Relaxed point defects in Sc3AlO6 (R-3)

Each is one defect in a periodic cell, named by the atoms that it adds and removes. Nearby atoms may have rearranged, and its site needn't be the most stable one. Unless it was free, the lattice is the bulk crystal's, which may come from another functional.

One O vacancy (Al8O47Sc24), relaxed in r2SCAN:
79
Lattice="0 0 -10.0984 -8.681 5.012 -3.3661 0 10.024 3.3661" pbc="T T T"
O -7.76 6.195 -12.3
Al -4.337 2.509 -11.776
Sc -6.538 4.697 -11.395
O -8.045 8.48 -10.775
O -0.988 3.698 -9.412
O -7.035 4.813 -9.413
O -5.324 11.212 -9.414
O -3.767 6.134 -8.931
O -5.812 7.726 -8.93
O -3.413 8.712 -8.939
O -8.11 13.648 -8.934
Sc -2.99 4.206 -8.798
Sc -7.876 8.015 -8.793
Sc -7.329 11.722 -8.801
Al 0 5.008 -8.41
Sc -0.798 2.016 -8.041
Sc -5.682 5.826 -8.039
Sc -2.195 7.206 -8.029
Sc -5.131 9.536 -8.028
O -2.845 2.301 -7.888
O -4.904 3.894 -7.903
O -7.189 9.834 -7.894
O -1.637 5.214 -7.416
O -7.708 6.347 -7.444
O -3.687 11.011 -7.413
O -5.977 12.729 -7.414
Al -4.34 2.509 -6.731
Al -8.679 10.026 -6.734
O -5.338 6.2 -6.057
O -2.699 7.323 -6.049
O -4.987 9.038 -6.047
O -3.43 3.703 -5.568
O -8.111 8.637 -5.568
O -1.482 10.226 -5.561
O -7.761 11.209 -5.558
Sc -2.139 5.33 -5.439
Sc -7.337 6.712 -5.445
Sc -3.54 10.514 -5.434
Sc -6.478 12.844 -5.435
Al -4.34 7.518 -5.052
Al -8.672 15.023 -5.043
Sc -2.216 2.206 -4.658
Sc -5.139 4.525 -4.663
Sc -1.342 8.328 -4.661
Sc -6.537 9.704 -4.66
O -0.916 3.824 -4.539
O -7.196 4.813 -4.541
O -0.565 6.4 -4.535
O -5.255 11.344 -4.533
O -3.694 6.001 -4.053
O -5.982 7.713 -4.053
O -3.346 8.838 -4.051
O -8.029 13.52 -4.044
Al -8.678 5.015 -3.368
O -2.693 2.314 -2.665
O -4.988 4.026 -2.682
O -0.981 8.69 -2.679
O -7.043 9.82 -2.677
O -1.484 5.214 -2.2
O -3.775 11.147 -2.196
O -5.827 12.732 -2.197
Sc -3.543 5.506 -2.072
Sc -6.483 7.832 -2.069
Sc -2.986 9.225 -2.078
Sc -7.882 13.019 -2.065
Sc -1.345 3.317 -1.293
Sc -0.795 7.021 -1.293
Sc -5.684 10.832 -1.295
O -0.563 1.391 -1.17
O -5.255 6.333 -1.167
O -2.851 7.32 -1.171
O -4.904 8.907 -1.174
O -3.349 3.833 -0.679
O -1.63 10.247 -0.711
O -7.688 11.337 -0.68
Al -4.334 7.524 -0.004
O -0.645 6.533 0.688
Sc -2.138 10.351 1.288
O -0.916 8.844 2.195
